Relaxed structures: Fm-3m Ir(100) on Fm-3m NbN(100)

5 cells of Ir(100) on 4 of NbN(100), with [031] along [011]; the film is strained by +2.8% and +2.8% in the plane and −1.9% along its normal. The learned potential PET-MAD placed the film on the substrate, for up to three pairs of terminations. DFT then relaxed up to 6 Å on each side of the interface, with the rest of the substrate held and the rest of the film rigid, and the same atoms of each slab alone.

The interface (35 Ir, 24 N and 24 Nb atoms), relaxed in r2SCAN+rVV10:
83
Lattice="6.2286 0 0 0 6.2286 0 0 0 38.4" pbc="T T F"
N 0.008 0.002 6.791
N 3.122 0.002 6.791
N 0.008 3.116 6.791
N 3.122 3.116 6.791
Nb 1.563 1.558 7.066
Nb 4.677 1.558 7.066
Nb 1.563 4.672 7.066
Nb 4.677 4.672 7.066
Nb 0.001 0.001 8.988
Nb 3.115 0.001 8.988
Nb 0.001 3.116 8.988
Nb 3.115 3.116 8.988
N 1.558 1.559 9.176
N 4.673 1.559 9.176
N 1.558 4.673 9.176
N 4.673 4.673 9.176
N 0 0 11.342
N 3.114 0 11.342
Nb 1.557 1.557 11.342
Nb 4.671 1.557 11.342
N 0 3.114 11.342
N 3.114 3.114 11.342
Nb 1.557 4.671 11.342
Nb 4.671 4.671 11.342
N 4.501 1.563 13.427
N 1.387 4.678 13.435
N 4.867 4.668 13.432
N 1.744 1.552 13.471
Nb 3.126 3.296 13.536
Nb 3.131 6.055 13.549
Nb 0.005 0.168 13.58
Nb 0.006 2.942 13.571
Nb 4.726 1.546 15.597
Nb 1.487 1.553 15.605
Nb 1.617 4.678 15.599
Nb 4.625 4.688 15.6
N 3.108 0.035 15.816
N 0.003 3.141 15.827
N 3.116 3.087 15.799
N 0.008 6.198 15.846
N 4.691 1.562 17.701
N 1.565 4.662 17.7
N 4.651 4.683 17.736
N 1.571 1.538 17.924
Nb 3.249 0.072 18.238
Nb 6.1 3.055 18.198
Nb 3.061 3.242 18.204
Nb 0.077 6.093 18.24
Ir 1.431 1.603 20.026
Ir 5.157 0.326 20.478
Ir 3.984 2.796 20.478
Ir 0.227 4.107 20.478
Ir 2.695 5.282 20.473
Ir 3.27 0.95 22.269
Ir 5.89 2.177 22.255
Ir 2.077 3.374 22.259
Ir 4.572 4.688 22.262
Ir 0.852 5.992 22.265
Ir 5.193 0.327 24.124
Ir 3.964 2.811 24.118
Ir 0.22 4.066 24.117
Ir 2.704 5.294 24.125
Ir 1.462 1.569 24.167
Ir 3.331 0.946 26.005
Ir 5.822 2.192 26.005
Ir 2.085 3.437 26.005
Ir 4.577 4.683 26.005
Ir 0.839 5.929 26.005
Ir 5.2 0.323 27.898
Ir 1.463 1.569 27.898
Ir 3.954 2.815 27.898
Ir 0.217 4.061 27.898
Ir 2.709 5.306 27.898
Ir 3.334 0.944 29.792
Ir 5.825 2.19 29.792
Ir 2.088 3.436 29.792
Ir 4.58 4.681 29.792
Ir 0.842 5.927 29.792
Ir 5.206 0.32 31.558
Ir 1.469 1.566 31.558
Ir 3.96 2.812 31.558
Ir 0.223 4.058 31.558
Ir 2.714 5.303 31.558

The slab of Fm-3m NbN(100) alone (24 N and 24 Nb atoms), relaxed in r2SCAN+rVV10:
48
Lattice="6.2286 0 0 0 6.2286 0 0 0 25.6" pbc="T T F"
N 0.008 0.002 7.156
N 3.122 0.002 7.156
N 0.008 3.116 7.156
N 3.122 3.116 7.156
Nb 1.563 1.558 7.431
Nb 4.677 1.558 7.431
Nb 1.563 4.672 7.431
Nb 4.677 4.672 7.431
Nb 0.001 0.001 9.354
Nb 3.115 0.001 9.354
Nb 0.001 3.116 9.354
Nb 3.115 3.116 9.354
N 1.558 1.559 9.541
N 4.673 1.559 9.541
N 1.558 4.673 9.541
N 4.673 4.673 9.541
N 0 0 11.707
N 3.114 0 11.707
Nb 1.557 1.557 11.707
Nb 4.671 1.557 11.707
N 0 3.114 11.707
N 3.114 3.114 11.707
Nb 1.557 4.671 11.707
Nb 4.671 4.671 11.707
Nb 0.143 0.036 13.848
Nb 2.944 0.022 13.846
Nb 3.258 3.15 13.848
Nb 6.059 3.136 13.846
N 4.654 1.442 13.92
N 1.552 1.729 13.919
N 1.539 4.556 13.92
N 4.666 4.843 13.919
N 6.199 0.157 16.058
Nb 1.677 1.563 16.12
Nb 4.526 1.582 16.125
N 0.004 2.991 16.055
N 3.085 3.271 16.058
Nb 1.411 4.697 16.125
Nb 4.792 4.678 16.12
N 3.119 6.106 16.055
Nb 3.09 0.049 18.118
Nb 3.114 3.114 18.119
Nb 6.205 3.163 18.118
Nb 6.228 6.228 18.119
N 1.53 1.589 18.43
N 4.676 1.567 18.433
N 1.561 4.681 18.433
N 4.644 4.703 18.429

The strained slab of Fm-3m Ir(100) alone (35 Ir atoms), relaxed in r2SCAN+rVV10:
35
Lattice="6.2286 0 0 0 6.2286 0 0 0 25.6" pbc="T T F"
Ir 5.225 0.348 7.27
Ir 1.488 1.594 7.269
Ir 3.979 2.839 7.27
Ir 0.242 4.085 7.27
Ir 2.734 5.331 7.27
Ir 3.357 0.971 9.025
Ir 5.849 2.216 9.025
Ir 2.111 3.462 9.025
Ir 4.603 4.708 9.025
Ir 0.866 5.954 9.025
Ir 5.226 0.348 10.924
Ir 1.488 1.593 10.924
Ir 3.98 2.839 10.924
Ir 0.243 4.085 10.924
Ir 2.734 5.331 10.924
Ir 3.356 0.971 12.799
Ir 5.848 2.217 12.799
Ir 2.111 3.462 12.799
Ir 4.602 4.708 12.799
Ir 0.865 5.954 12.799
Ir 5.226 0.348 14.693
Ir 1.488 1.594 14.693
Ir 3.98 2.84 14.693
Ir 0.243 4.085 14.693
Ir 2.734 5.331 14.693
Ir 3.359 0.969 16.587
Ir 5.851 2.215 16.587
Ir 2.114 3.461 16.587
Ir 4.605 4.706 16.587
Ir 0.868 5.952 16.587
Ir 5.231 0.345 18.352
Ir 1.494 1.591 18.352
Ir 3.986 2.837 18.352
Ir 0.248 4.082 18.352
Ir 2.74 5.328 18.352
